Relaxed structures: amorphous SiO2/HfO2 with an oxide layer of 75% Ba and 25% Mo

Each slab has the added oxide between SiO2 below and HfO2 above. Learned potentials melted, quenched and relaxed it. DFT then relaxed only its middle, for up to 12 steps.

A slab (Ba6Hf24Mo2O108Si24), relaxed in r2SCAN:
164
Lattice="10.5 0 0 0 10.5 0 0 0 30" pbc="T T F"
O 4.016 4.548 5.345
O 9.2 5.596 5.416
O 5.059 8.904 5.425
O 1.372 5.433 5.464
O 3.246 7.139 5.524
O 6.581 5.103 5.551
O 7.426 7.683 5.59
O 5.934 2.507 5.708
O 7.062 10.428 5.662
O 8.515 2.015 5.811
O 2.529 9.743 5.803
Si 2.9 5.617 5.932
O 0.161 3.307 5.984
Si 5.436 4.038 6.016
Si 7.759 6.128 5.999
O 0.315 0.647 6.114
Si 0.003 4.905 6.138
Si 3.629 8.592 6.096
Si 6.535 8.962 6.091
Si 7.073 1.446 6.242
Si 9.963 1.967 6.514
Si 1.467 10.311 6.887
O 5.168 4.098 7.631
O 2.956 5.472 7.557
O 7.894 6.068 7.61
O 0.84 8.974 7.606
O 10.377 5.223 7.736
O 3.792 8.636 7.732
O 6.391 8.9 7.73
O 7.075 1.338 7.86
O 2.117 0.875 7.961
O 9.82 1.981 8.134
O 5.305 6.587 8.091
O 4.625 1.343 8.44
Si 4.356 5.309 8.355
Si 5.158 8.145 8.473
Si 9.157 5.873 8.589
Si 3.152 1.502 9.028
O 9.584 7.391 9.011
Si 0.004 8.731 9.041
Si 6.123 1.567 9.142
O 9.664 10.108 9.336
O 2.421 2.926 9.533
Si 9.78 1.234 9.56
O 6.45 3.134 9.63
O 8.664 4.827 9.769
O 4.124 5.169 9.927
O 5.304 8.606 9.98
O 6.196 0.674 10.427
O 8.682 2.094 10.354
Si 7.846 3.504 10.416
O 0.904 8.404 10.376
O 3.091 0.982 10.628
O 0.526 1.38 10.603
Si 1.915 2.156 10.934
Si 3.892 5.686 11.418
O 3.163 8.865 11.422
O 2.367 6.369 11.537
Si 4.728 8.527 11.454
Si 1.859 7.952 11.577
O 4.915 6.928 11.793
O 7.486 3.726 11.948
Ba 5.264 1.902 12.28
O 1.861 2.765 12.397
O 4.165 4.59 12.523
O 5.36 9.398 12.655
O 1.271 8.149 13.097
Ba 6.786 5.613 13.341
Ba 0.152 1.465 13.945
Ba 2.21 5.196 14.102
Si 5.134 8.859 14.226
O 7.958 0.987 14.262
O 3.596 8.248 14.283
O 6.169 7.695 14.514
Si 2.034 8.709 14.487
O 9.01 6.503 14.725
O 1.83 10.251 14.774
O 5.471 2.321 15.046
O 7.981 3.616 15.336
O 5.397 10.038 15.262
Mo 7.153 1.989 15.45
O 4.886 5.296 15.4
O 0.412 3.97 15.586
O 1.549 7.697 15.716
Hf 9.172 5.153 15.958
Ba 7.465 8.548 16.396
O 10.024 9.412 16.692
O 0.143 1.599 16.841
Ba 4.22 0.762 17.016
O 7.223 1.218 17.017
O 2.728 4.956 16.975
Mo 4.462 5.38 17.055
O 7.945 5.87 17.34
Si 0.097 0.162 17.543
Hf 0.865 3.562 17.484
O 0.049 5.811 17.499
Hf 0.616 7.77 17.463
O 5.037 6.985 17.716
O 5.346 4.089 17.904
O 2.292 2.197 18.032
O 1.434 9.874 18.197
O 9.471 3.63 18.576
O 9.244 7.84 18.746
O 9.643 0.368 18.902
O 5.557 9.357 18.921
O 1.972 7.428 18.991
Hf 8.879 5.775 19.099
O 1.733 4.193 19.335
O 5.513 1.943 19.36
Hf 5.494 7.334 19.729
O 6.884 5.753 19.796
Hf 8.964 2.145 19.893
Hf 2.288 2.26 19.977
Hf 5.597 3.985 19.988
O 4.223 5.707 19.981
O 3.297 0.454 20.096
Hf 2.195 9.25 20.052
Hf 8.923 9.301 20.156
Hf 5.647 0.26 20.273
Hf 1.961 5.803 20.34
O 7.677 0.492 20.366
O 0.036 5.954 20.368
O 0.326 2.287 20.647
O 7.432 3.211 20.64
O 3.841 8.259 20.706
O 7.245 8.288 20.675
O 0.338 8.857 20.719
O 3.827 3.202 20.751
O 2.078 4.449 22.286
O 9.078 4.449 22.285
O 5.58 4.45 22.286
O 2.077 9.701 22.298
O 5.58 9.7 22.296
O 9.076 9.701 22.301
O 2.078 1.92 22.485
O 5.575 1.921 22.486
O 9.076 1.922 22.487
O 2.078 7.175 22.49
O 5.577 7.174 22.489
O 9.078 7.174 22.491
Hf 0.328 3.035 22.767
Hf 3.827 3.034 22.769
Hf 7.326 3.036 22.768
Hf 0.328 8.289 22.782
Hf 3.828 8.287 22.78
Hf 7.327 8.288 22.781
Hf 5.577 0.449 23.879
Hf 2.077 0.451 23.88
Hf 9.076 0.453 23.881
Hf 2.077 5.696 23.872
Hf 5.577 5.697 23.872
Hf 9.077 5.695 23.872
O 0.327 4.401 24.242
O 3.828 4.4 24.243
O 7.33 4.402 24.242
O 0.327 1.597 24.297
O 3.825 1.595 24.3
O 7.325 1.597 24.298
O 0.327 6.841 24.301
O 3.826 6.841 24.302
O 7.325 6.841 24.301
O 0.328 9.655 24.257
O 3.831 9.653 24.254
O 7.325 9.654 24.257

A slab (Ba6Hf24Mo2O108Si24), relaxed in r2SCAN:
164
Lattice="10.5 0 0 0 10.5 0 0 0 30" pbc="T T F"
O 6.726 3.791 5.2
O 4.233 2.712 5.27
O 1.91 1.123 5.659
O 9.252 4.657 5.696
Si 5.255 3.833 5.885
O 4.84 5.424 5.864
O 0.233 6.815 6.013
O 0.331 9.541 6.035
Si 3.357 1.663 6.186
Si 7.985 3.82 6.228
O 4.16 0.255 6.414
O 8.288 2.269 6.546
O 8.543 8.26 6.489
Si 10.164 8.204 6.648
Si 10.364 5.351 6.651
Si 1.011 0.326 6.761
O 1.026 4.237 6.794
O 6.202 9.382 6.888
O 4.175 7.852 7.02
Si 4.406 6.244 7.23
Si 4.647 9.438 7.267
O 10.489 1.35 7.466
O 2.946 2.609 7.467
O 5.408 3.419 7.482
Si 7.622 9.087 7.542
O 7.623 4.59 7.618
O 3.037 5.492 7.62
Si 8.918 1.454 7.785
Si 2.288 4.052 7.795
O 8.337 10.475 7.878
O 1.908 10.267 7.985
O 9.9 5.67 8.184
O 10.433 8.205 8.262
O 5.475 5.844 8.438
Si 6.268 4.406 8.471
O 4.267 9.809 8.808
O 7.386 8.302 8.927
O 8.599 2.178 9.182
O 1.544 3.815 9.188
Si 10.288 6.881 9.19
Si 2.737 10.205 9.373
O 6.676 4.004 9.973
O 0.937 6.086 10.099
O 2.412 8.858 10.226
O 2.449 1.018 10.313
Si 0.599 4.472 10.334
O 9.413 7.506 10.396
Si 7.808 7.861 10.436
O 9.454 4.533 10.469
Si 7.894 4.769 10.836
O 7.324 6.31 10.825
Ba 7.033 1.286 11.043
O 3.845 2.941 11.432
Si 2.424 2.266 11.463
O 1.238 3.529 11.514
O 7.617 8.976 11.536
Si 2.465 8.674 11.845
Ba 3.741 5.367 12.118
O 7.731 4.007 12.236
O 1.301 9.743 12.328
O 3.955 9.176 12.378
O 2.029 7.297 12.46
O 1.959 1.625 12.923
Ba 9.814 8.167 13.038
O 10.112 5.608 13.494
Si 1.534 0.231 13.616
Si 7.009 4.108 13.705
O 5.61 4.846 13.687
O 5.183 0.605 13.84
Si 4.319 9.761 13.881
O 7.073 2.563 14.178
O 0.236 0.013 14.514
O 2.794 10.101 14.473
O 7.922 5.125 14.643
O 2.912 5.346 14.806
O 4.983 8.686 14.899
O 3.905 2.855 14.989
Mo 9.774 5.197 15.147
O 0.721 4.063 15.268
Hf 5.702 1.74 15.496
Mo 2.634 3.844 15.683
O 7.008 0.329 16.031
O 9.95 6.777 15.95
Ba 5.54 5.97 16.079
Ba 9.382 1.281 16.227
O 9.044 3.912 16.514
Ba 1.825 8.534 16.49
O 1.837 2.221 16.557
O 6.423 3.411 16.647
Hf 5.882 9.291 16.693
O 4.534 0.515 16.888
O 7.365 7.965 16.851
O 3.313 4.415 17.234
Si 7.746 3.854 17.51
O 4.246 8.01 17.472
Si 1.619 1.732 18.075
Hf 8.924 7.409 18.106
O 1.872 0.128 18.202
O 7.548 5.326 18.195
O 10.097 8.98 18.34
O 0.122 2.16 18.45
O 8.048 2.625 18.572
O 10.165 5.954 18.573
O 5.881 9.739 18.708
O 5.12 5.756 18.845
Hf 4.157 0.505 18.92
O 5.207 2.353 18.855
O 1.847 7.572 19.006
O 2.747 2.3 19.105
Hf 3.971 4.039 19.197
Hf 3.842 7.439 19.315
O 7.783 7.629 19.802
O 2.774 5.438 19.909
O 3.218 9.431 19.919
Hf 1.06 9.351 19.96
Hf 9.613 2.36 20.129
Hf 0.828 5.937 20.131
Hf 6.728 5.736 20.18
Hf 6.597 2.364 20.276
O 7.937 0.773 20.372
Hf 6.909 9.492 20.38
O 7.789 4.011 20.597
O 0.098 0.604 20.663
O 5.341 0.587 20.738
O 0.037 4.064 20.696
O 5.371 7.636 20.721
O 5.267 4.104 20.756
O 0.084 7.711 20.793
O 1.301 2.378 22.384
O 6.551 2.38 22.383
O 1.298 5.868 22.385
O 6.55 5.87 22.385
O 1.297 9.369 22.381
O 6.546 9.374 22.38
O 4.023 2.37 22.584
O 9.272 2.372 22.578
O 4.021 5.868 22.585
O 9.271 5.871 22.581
O 4.018 9.366 22.578
O 9.27 9.372 22.572
Hf 5.132 0.618 22.865
Hf 10.384 0.622 22.864
Hf 5.138 4.12 22.872
Hf 10.387 4.121 22.868
Hf 5.133 7.618 22.867
Hf 10.383 7.621 22.864
Hf 2.548 2.368 23.971
Hf 7.799 2.37 23.968
Hf 2.547 5.865 23.973
Hf 7.799 5.871 23.97
Hf 2.546 9.364 23.968
Hf 7.798 9.37 23.964
O 1.25 0.622 24.338
O 6.502 0.624 24.337
O 1.254 4.12 24.346
O 6.505 4.123 24.347
O 1.25 7.617 24.34
O 6.502 7.625 24.339
O 3.691 0.613 24.391
O 8.943 0.618 24.389
O 3.696 4.116 24.397
O 8.946 4.119 24.391
O 3.692 7.618 24.395
O 8.943 7.624 24.39

A slab (Ba6Hf24Mo2O108Si24), relaxed in r2SCAN:
164
Lattice="10.5 0 0 0 10.5 0 0 0 31" pbc="T T F"
O 2.177 1.953 5.437
O 4.917 3.121 5.699
O 10.025 1.533 5.855
O 7.594 2.522 5.951
O 1.139 9.95 5.957
O 7.888 10.375 6.084
Si 1.027 1.058 6.215
Si 3.613 2.255 6.21
O 4.228 0.771 6.383
Si 8.544 1.323 6.499
Si 6.32 3.353 6.536
O 6.665 4.953 6.543
O 7.317 7.693 6.481
O 0.892 7.412 6.695
O 9.104 5.886 6.816
O 3.289 8.769 6.835
O 0.946 4.78 7.037
Si 1.653 8.799 7.004
Si 7.544 6.204 7.123
Si 7.343 9.203 7.084
Si 0.102 6.146 7.345
Si 4.272 9.977 7.353
O 3.107 3.1 7.51
O 5.803 9.532 7.475
O 1.308 1.248 7.82
O 6.145 2.661 8.014
Si 2.081 4.221 8.045
O 8.712 1.345 8.144
O 3.034 5.487 8.4
O 8.376 9.32 8.364
O 1.35 9.315 8.545
O 3.615 0.023 8.738
O 7.179 6.339 8.702
Si 2.012 0.276 8.932
O 10.498 6.438 8.925
Si 8.544 0.18 9.268
O 4.623 7.19 9.358
Si 6.101 1.991 9.542
O 1.732 3.746 9.624
O 7.06 0.696 9.714
Si 3.185 6.53 9.665
Ba 9.177 3.837 9.869
Si 6.099 6.752 9.906
O 4.665 1.61 10.049
O 1.964 7.542 10.021
O 9.695 0.203 10.371
Si 0.436 7.088 10.371
O 2.25 0.6 10.517
O 6.673 3.135 10.555
O 6.656 8.001 10.695
O 9.899 8.205 10.834
O 5.981 5.496 10.868
Si 2.656 4.123 11.031
O 3.067 5.681 11.01
Si 3.895 0.704 11.203
O 4.144 3.587 11.249
O 0.259 5.788 11.312
O 4.987 9.935 11.312
Si 5.684 4.049 11.57
Si 9.458 9.585 11.65
Si 6.339 9.164 11.8
O 7.847 9.815 11.808
O 9.579 3.622 12.149
O 1.707 3.858 12.31
O 3.606 1.322 12.604
Si 0.245 4.657 12.553
O 10.259 9.695 12.978
O 6.009 3.971 13.088
O 6.126 8.633 13.286
Ba 1.585 0.746 13.954
O 0.029 5.277 13.963
O 2.863 6.56 14.307
O 3.051 9.196 14.361
Ba 8.157 4.169 14.63
Ba 3.748 4.06 14.705
O 7.122 6.548 14.66
Si 6.57 8.039 14.74
Ba 10.186 7.547 15.097
Mo 3.329 7.828 15.402
O 5.199 8.138 15.65
O 7.66 8.91 15.599
O 2.204 2.316 15.818
O 5.781 2.855 16.07
O 8.128 1.451 16.2
O 9.168 5.63 16.628
O 2.039 8.119 16.612
O 4.041 6.132 16.739
O 1.56 5.407 16.85
O 10.129 9.691 16.887
Mo 6.751 1.907 17.174
O 5.941 0.216 17.332
Hf 8.235 9.758 17.36
O 2.813 10.486 17.448
Ba 6.584 6.403 17.464
Hf 2.385 2.007 17.676
Si 2.937 5.427 17.67
O 3.444 3.859 17.904
Hf 10.425 5.464 18.05
O 7.356 3.271 18.217
Hf 1.051 9.413 18.312
O 8.25 8.216 18.532
O 0.542 3.555 18.56
O 0.47 7.37 18.734
Hf 4.391 10.064 18.699
O 7.876 0.707 18.812
O 0.911 0.986 18.759
O 4.21 1.694 18.808
O 5.343 8.266 18.937
O 2.758 5.872 19.233
O 5.678 4.93 19.494
O 8.933 5.578 19.483
O 2.73 9.048 19.596
Hf 4.267 3.511 19.825
Hf 7.512 4.319 20.043
O 10.401 9.425 20.037
Hf 0.424 2.342 20.093
Hf 9.299 7.834 20.316
O 2.341 2.909 20.505
Hf 2.271 7.353 20.495
Hf 7.137 0.647 20.634
O 6.002 2.632 20.625
O 9.009 2.812 20.59
O 5.356 10.246 20.555
Hf 5.91 8.137 20.866
O 7.702 9.261 21.017
O 7.338 6.649 21.121
O 0.478 6.76 21.221
O 4.105 7.009 21.268
O 4.071 4.308 21.893
O 0.519 4.207 22.088
O 7.52 4.22 22.132
O 0.507 1.772 22.282
O 7.532 1.642 22.38
O 4.039 1.907 22.458
Hf 2.309 3.228 22.593
Hf 5.715 3.2 22.657
Hf 9.32 3.248 22.661
O 5.764 7.65 22.949
O 9.276 7.647 22.953
O 2.262 7.651 22.954
Hf 0.534 6.114 23.153
Hf 4.034 6.117 23.151
Hf 7.538 6.115 23.151
O 2.283 5.128 23.65
O 5.784 5.131 23.648
O 2.267 10.222 23.631
O 5.772 10.223 23.619
O 9.267 10.218 23.634
O 9.282 5.124 23.658
Hf 0.512 0.82 24.178
Hf 4.014 0.823 24.168
Hf 7.515 0.822 24.18
O 2.272 2.158 24.333
O 5.771 2.158 24.335
O 9.274 2.154 24.351
Hf 2.269 8.554 24.76
Hf 5.77 8.559 24.754
Hf 9.273 8.55 24.761
O 0.524 7.299 24.898
O 4.023 7.303 24.892
O 7.524 7.305 24.889
O 0.519 9.74 25.48
O 4.025 9.745 25.471
O 7.513 9.743 25.48

A slab (Ba6Hf24Mo2O108Si24), relaxed in r2SCAN:
164
Lattice="10.5 0 0 0 10.5 0 0 0 30" pbc="T T F"
O 7.251 0.693 5.281
O 0.292 7.362 5.311
O 4.544 0.043 5.364
O 1.915 9.595 5.436
O 9.718 9.804 5.396
O 3.735 7.748 5.506
O 0.119 4.393 5.729
O 5.562 2.706 5.754
Si 5.759 1.071 5.918
Si 0.486 8.895 5.881
Si 3.477 9.357 5.886
Si 8.717 0.44 6.013
O 9.642 1.796 6.011
O 4.323 5.068 6.011
Si 0.344 5.976 6.208
Si 3.5 6.407 6.468
Si 5.507 4.121 6.626
Si 10.071 3.192 6.723
O 1.92 6.02 6.685
O 6.832 5.11 6.758
O 9.479 6.137 7.138
O 5.866 0.78 7.514
O 8.721 3.647 7.488
O 0.529 8.757 7.515
O 3.595 9.379 7.515
O 8.28 10.356 7.484
Si 8.234 5.179 7.625
O 0.654 3.058 7.939
O 4.152 6.838 7.895
O 6.113 8.684 7.9
O 5.189 3.599 8.134
Si 6.819 10.139 8.167
Si 4.563 8.34 8.319
O 0.574 0.648 8.511
Si 0.458 9.596 8.887
Si 0.403 2.118 9.202
O 8.152 5.141 9.266
O 9.629 9.191 9.708
O 9.457 2.558 9.805
Si 5.352 3.486 9.751
O 4.263 8.679 9.849
O 1.668 9.049 9.849
O 6.864 10.348 9.77
O 6.875 2.984 10.043
Si 8.319 3.704 10.111
O 1.562 2.39 10.238
O 4.244 2.435 10.215
O 5.168 4.831 10.672
Si 3.015 9.298 10.704
O 3.067 0.358 11.027
Si 2.922 1.967 11.034
Si 9.57 8.659 11.249
Si 6.932 10.076 11.36
O 8.737 4.177 11.614
O 10.214 7.295 11.629
O 8.024 8.917 11.701
O 7.373 0.959 12.109
O 5.429 7.046 12.057
O 3.192 8.506 12.129
O 5.553 9.639 12.06
O 10.376 9.944 12.077
Si 5.243 5.442 12.189
O 2.721 2.64 12.438
Ba 1.03 5.483 12.625
Si 4.748 8.376 12.711
O 6.614 4.937 13.011
Si 8.138 4.352 13.115
O 4.057 5.129 13.208
Si 7.295 1.389 13.676
O 7.966 2.87 13.838
Mo 10.233 10.411 13.823
O 9.164 5.103 14.061
O 0.841 1.139 14.181
O 4.854 8.366 14.309
O 8.511 0.414 14.366
O 5.894 1.279 14.382
Ba 3.751 2.881 14.5
O 1.835 6.86 14.723
O 0.026 9.033 14.826
Ba 5.486 6.242 15.453
O 1.628 3.651 16.045
O 2.398 9.365 16.028
Mo 1.943 7.718 16.214
Ba 9.392 3.714 16.294
Ba 4.976 10.221 16.268
Ba 8.671 9.242 16.773
O 3.222 1.698 17.096
Si 1.79 2.501 17.131
O 3.357 6.988 17.116
O 7.141 7.08 17.073
O 7.138 0.842 17.205
O 0.373 1.666 17.213
O 0.501 7.494 17.323
O 1.859 2.999 18.743
O 8.929 5.375 18.839
O 5.374 2.686 18.916
O 8.791 2.694 18.858
O 5.349 5.406 18.887
O 5.334 7.968 18.921
O 8.988 0.125 19.014
O 5.147 0.168 18.951
Hf 7.066 1.443 19.039
Hf 7.06 6.812 19.049
O 8.82 7.939 19.01
O 1.83 0.375 19.099
O 1.836 5.778 19.079
Hf 3.642 1.579 19.24
Hf 3.761 6.657 19.184
Hf 10.457 6.692 19.221
Hf 10.498 1.514 19.26
O 3.338 8.285 20.322
O 0.3 8.285 20.42
Hf 5.418 4.075 20.473
Hf 8.78 4.09 20.465
Hf 1.838 4.245 20.484
Hf 8.809 9.337 20.529
Hf 5.318 9.362 20.46
O 0.131 3.037 20.636
Hf 1.833 9.59 20.595
O 3.537 3.044 20.664
O 7.108 2.974 20.727
O 7.051 8.239 20.674
O 7.066 0.228 20.831
O 7.119 5.507 20.859
O 3.647 5.553 20.934
O 0.056 0.289 21.013
O 3.617 0.3 20.993
O 0.042 5.55 20.954
O 1.84 4.388 22.618
O 5.34 4.386 22.616
O 8.837 4.389 22.619
O 1.841 9.639 22.615
O 5.338 9.635 22.617
O 8.837 9.638 22.614
O 1.84 1.665 22.811
O 5.339 1.662 22.811
O 8.838 1.664 22.81
O 1.838 6.913 22.809
O 5.339 6.911 22.811
O 8.838 6.913 22.81
Hf 3.588 0.548 23.102
Hf 7.088 0.548 23.101
Hf 0.089 0.551 23.098
Hf 0.088 5.799 23.102
Hf 3.588 5.797 23.099
Hf 7.088 5.797 23.102
Hf 1.84 3.134 24.202
Hf 5.34 3.132 24.2
Hf 8.839 3.133 24.201
Hf 1.84 8.384 24.198
Hf 5.339 8.381 24.2
Hf 8.839 8.384 24.198
O 0.089 1.985 24.626
O 3.589 1.984 24.628
O 7.09 1.983 24.627
O 0.089 4.427 24.575
O 3.59 4.425 24.573
O 7.087 4.424 24.574
O 0.089 7.236 24.626
O 3.588 7.233 24.624
O 7.089 7.233 24.627
O 0.088 9.677 24.567
O 3.588 9.674 24.574
O 7.089 9.674 24.573

A slab (Ba6Hf24Mo2O108Si24), relaxed in r2SCAN:
164
Lattice="10.5 0 0 0 10.5 0 0 0 30" pbc="T T F"
O 6.674 5.241 5.258
O 9.338 4.465 5.398
O 5.724 2.921 5.502
O 8.583 6.984 5.487
O 5.652 0.36 5.631
O 3.814 4.537 5.713
O 0.122 8.522 5.729
O 7.84 9.416 5.725
O 0.932 2.723 5.774
Si 8.158 5.497 5.887
O 5.369 8.294 5.878
O 1.144 0.239 5.972
Si 5.435 4.437 5.956
O 3.397 1.702 6.065
O 3.029 6.829 6.094
Si 9.041 8.372 6.143
Si 5.002 1.686 6.248
Si 6.322 9.556 6.291
Si 0.051 3.935 6.352
Si 1.845 1.586 6.474
O 1.177 5.092 6.574
O 2.973 9.179 6.619
Si 1.333 9.261 6.576
Si 2.759 5.348 6.675
Si 4.019 7.942 6.709
O 5.596 4.886 7.518
O 8.157 5.403 7.515
O 9.838 3.473 7.747
O 5.412 1.902 7.793
O 8.956 8.503 7.765
O 6.14 9.698 7.909
O 1.737 1.59 8.094
O 4.577 7.365 8.146
O 0.969 8.95 8.133
O 3.217 5.222 8.258
Si 8.679 4.283 8.565
Si 4.744 5.787 8.571
O 9.903 0.354 8.827
Si 9.995 9.21 8.778
O 7.448 3.324 9.023
Si 6.185 2.27 9.201
Si 0.815 1.113 9.336
Si 6.428 9.856 9.507
O 6.939 0.872 9.698
O 9.229 5.085 9.866
O 1.697 10.475 10.085
O 4.712 5.814 10.158
O 10.029 8.483 10.222
O 7.518 8.809 10.17
O 5.236 2.791 10.326
O 5.082 9.584 10.341
O 0.599 2.325 10.399
Ba 1.625 6.423 10.682
O 6.855 5.35 11.245
Si 8.698 8.361 11.194
Si 8.439 5.295 11.303
O 2.164 4.216 11.576
Si 1.527 2.78 11.71
Si 5.387 5.925 11.657
O 8.797 6.83 11.687
Si 2.087 10.449 11.659
Si 4.779 9.113 11.888
O 3.11 9.207 11.884
O 2.542 1.493 11.969
O 5.231 7.528 12.018
O 8.88 4.026 12.177
O 0.72 10.043 12.422
O 9.091 1.316 12.524
O 8.78 9.266 12.513
Ba 5.844 2.255 12.616
O 4.784 5.063 12.823
O 5.388 10.008 13.035
O 0.573 2.855 13.069
Si 9.773 10.436 13.098
Si 9.428 2.816 13.154
O 0.461 6.259 13.177
Ba 2.712 5.037 14.247
O 2.496 0.226 14.434
O 3.963 2.637 14.418
O 8.771 2.933 14.564
O 8.294 6.044 14.657
Mo 10.019 6.248 14.711
O 10.11 10.396 14.657
O 2.686 7.781 14.921
Hf 1.326 9.129 15.246
Mo 3.393 1.361 15.47
O 10.293 7.799 15.571
Ba 5.051 8.541 15.602
O 0.284 4.976 15.655
O 4.801 0.564 16.071
Ba 10.174 2.318 16.507
O 2.378 2.298 16.657
O 1.894 9.888 16.908
Ba 7.68 5.902 17.758
O 6.255 8.209 18.049
O 9.037 3.717 18.378
O 6.322 3.787 18.357
O 3.686 7.62 18.432
O 6.384 0.708 18.535
O 8.944 0.695 18.471
O 1.218 4.277 18.509
O 3.725 4.335 18.523
O 1.188 7.556 18.526
O 8.962 8.014 18.479
O 3.444 0.697 18.673
Hf 2.594 2.633 18.766
Hf 2.447 9.259 18.759
Hf 7.592 9.477 18.879
Hf 7.522 2.37 19.007
Hf 2.353 5.939 19.016
O 0.903 2.117 19.684
O 6.161 6.007 19.916
Hf 5.117 7.69 19.945
Hf 10.203 4.224 19.979
Hf 5.168 4.255 20.001
Hf 10.202 7.641 19.983
O 0.888 9.595 19.958
Hf 10.136 0.648 20.126
Hf 4.985 0.664 20.064
O 9.003 5.881 20.346
O 0.96 5.911 20.419
O 6.207 9.411 20.36
O 6.184 2.409 20.491
O 3.67 2.514 20.474
O 3.693 5.984 20.532
O 3.673 9.374 20.464
O 8.938 2.434 20.57
O 8.882 9.452 20.56
O 4.834 0.677 22.167
O 10.085 0.685 22.172
O 4.828 4.18 22.162
O 10.079 4.194 22.169
O 4.835 7.675 22.17
O 10.087 7.699 22.179
O 2.304 0.683 22.364
O 7.554 0.684 22.368
O 2.299 4.183 22.355
O 7.551 4.189 22.362
O 2.305 7.686 22.367
O 7.557 7.688 22.374
Hf 3.415 2.434 22.644
Hf 8.664 2.438 22.649
Hf 3.419 5.932 22.645
Hf 8.669 5.938 22.658
Hf 3.42 9.434 22.651
Hf 8.673 9.438 22.663
Hf 0.831 0.687 23.757
Hf 6.08 0.681 23.755
Hf 0.831 4.187 23.752
Hf 6.077 4.182 23.75
Hf 0.837 7.688 23.762
Hf 6.082 7.681 23.759
O 4.78 2.433 24.121
O 10.031 2.446 24.123
O 4.784 5.926 24.124
O 10.038 5.942 24.132
O 4.785 9.43 24.128
O 10.037 9.446 24.143
O 1.974 2.438 24.174
O 7.222 2.435 24.174
O 1.981 5.933 24.173
O 7.227 5.931 24.183
O 1.98 9.438 24.179
O 7.226 9.435 24.185

A slab (Ba6Hf24Mo2O108Si24), relaxed in r2SCAN:
164
Lattice="10.5 0 0 0 10.5 0 0 0 30" pbc="T T F"
O 9.456 5.36 5.267
O 6.75 5.894 5.289
O 4.896 7.964 5.263
O 4.37 0.25 5.564
O 1.628 4.806 5.649
O 0.571 7.324 5.563
O 4.18 5.397 5.721
O 2.514 9.02 5.665
Si 5.356 6.507 5.882
O 6.089 2.103 6.03
O 3.513 2.834 6.008
Si 0.357 5.767 6.002
Si 4.083 9.208 5.987
O 0.042 10.028 6.017
Si 8.049 5.33 6.094
Si 1.043 8.726 6.224
Si 3.06 4.377 6.322
Si 4.574 1.642 6.381
O 7.927 3.803 6.602
O 8.487 1.21 6.799
Si 7.349 2.369 7.011
Si 9.803 0.37 7.221
O 8.207 6.273 7.414
O 5.62 6.753 7.465
O 0.142 5.611 7.623
O 4.476 9.098 7.568
O 1.114 8.47 7.816
O 0.369 1.413 7.926
O 2.906 4.525 7.945
O 4.504 1.344 7.986
Si 4.758 7.742 8.402
O 9.441 9.755 8.35
O 6.78 2.412 8.547
Si 9.351 6.058 8.528
O 3.315 7.041 8.568
Si 0.017 8.71 8.974
Si 5.513 1.637 9.22
Si 2.966 5.584 9.16
O 9.658 7.404 9.374
Si 0.39 1.739 9.539
O 8.857 5.037 9.682
O 0.297 3.349 9.799
O 5.524 7.955 9.794
O 1.611 5.847 10.017
O 6.127 0.391 10.07
O 4.097 5.167 10.238
O 0.869 9.175 10.245
O 1.777 1.264 10.265
O 4.677 2.483 10.307
O 9.645 1.104 10.36
Si 9.71 4.121 10.717
O 3.419 8.584 11.106
Si 4.954 8.135 11.301
Si 1.868 8.823 11.458
O 8.753 3.138 11.555
Si 1.352 5.929 11.621
Si 6.457 0.228 11.669
O 10.454 5.129 11.8
Si 1.775 1.149 11.899
Si 4.532 2.444 11.925
Si 4.188 5.306 11.868
O 8.015 0.417 12.046
Si 9.222 1.58 11.963
O 5.949 9.2 12.032
O 4.977 6.722 12.102
O 1.227 7.48 12.115
O 3.033 2.026 12.408
O 4.856 3.951 12.434
O 2.64 5.343 12.393
Ba 8.317 7.196 12.436
O 1.892 10.103 12.413
O 5.575 1.334 12.47
O 0.334 1.612 12.483
O 8.883 2.002 13.61
O 7.023 5.462 13.86
O 9.527 7.225 14.247
O 0.952 2.753 14.847
Mo 10.085 1.641 14.947
O 4.307 5.565 14.906
O 0.012 10.444 14.957
Mo 5.998 5.318 15.294
Ba 1.305 8.088 15.6
O 6.211 3.676 15.849
Ba 9.274 4.966 15.751
O 6.087 9.7 15.879
Ba 8.338 8.728 16.17
Ba 3.084 3.471 16.355
O 6.759 6.427 16.494
O 9.428 1.959 16.582
O 3.36 0.48 16.704
O 3.371 7.672 16.789
O 10.267 6.716 16.881
Hf 4.512 9.363 16.907
Ba 6.705 1.552 17.565
O 1.55 2.37 18.342
O 4.528 2.663 18.259
O 2.006 5.01 18.252
O 8.778 10.449 18.328
O 5.269 7.941 18.407
O 8.446 5.184 18.485
O 5.017 5.332 18.499
O 8.394 7.794 18.521
O 1.459 10.297 18.552
O 4.938 10.444 18.592
Hf 3.319 6.647 18.665
O 1.452 7.532 18.73
Hf 10.385 1.088 18.758
Hf 3.205 1.166 18.813
Hf 6.736 6.55 18.868
Hf 10.121 6.664 18.878
O 9.977 2.798 19.723
O 6.797 2.902 19.747
Hf 1.595 3.927 19.894
Hf 4.925 3.854 19.949
Hf 8.398 3.978 20.109
Hf 1.546 9.026 20.126
Hf 8.438 9.278 20.062
O 3.395 8.022 20.177
Hf 5.164 9.176 20.153
O 3.197 2.717 20.32
O 10.159 8.121 20.33
O 10.367 5.271 20.421
O 6.797 7.952 20.391
O 3.224 0.015 20.531
O 10.259 0.149 20.526
O 3.243 5.283 20.468
O 6.734 5.329 20.53
O 6.806 10.494 20.544
O 1.514 4.144 22.18
O 5.021 4.145 22.182
O 8.514 4.141 22.183
O 1.513 9.394 22.179
O 5.024 9.394 22.181
O 8.514 9.392 22.184
O 1.513 1.417 22.372
O 5.016 1.419 22.374
O 8.513 1.417 22.38
O 1.515 6.669 22.372
O 5.018 6.669 22.375
O 8.516 6.668 22.377
Hf 3.265 0.305 22.663
Hf 6.764 0.302 22.669
Hf 10.263 0.302 22.666
Hf 3.266 5.555 22.663
Hf 6.766 5.552 22.667
Hf 10.264 5.553 22.665
Hf 1.515 2.889 23.761
Hf 5.016 2.888 23.764
Hf 8.514 2.888 23.767
Hf 1.517 8.139 23.762
Hf 5.019 8.139 23.764
Hf 8.517 8.138 23.766
O 3.264 4.181 24.133
O 6.764 4.179 24.14
O 10.263 4.181 24.138
O 3.266 9.431 24.132
O 6.766 9.429 24.142
O 10.265 9.431 24.139
O 3.263 1.741 24.187
O 6.762 1.738 24.194
O 10.265 1.74 24.191
O 3.266 6.991 24.189
O 6.767 6.987 24.193
O 10.268 6.99 24.189
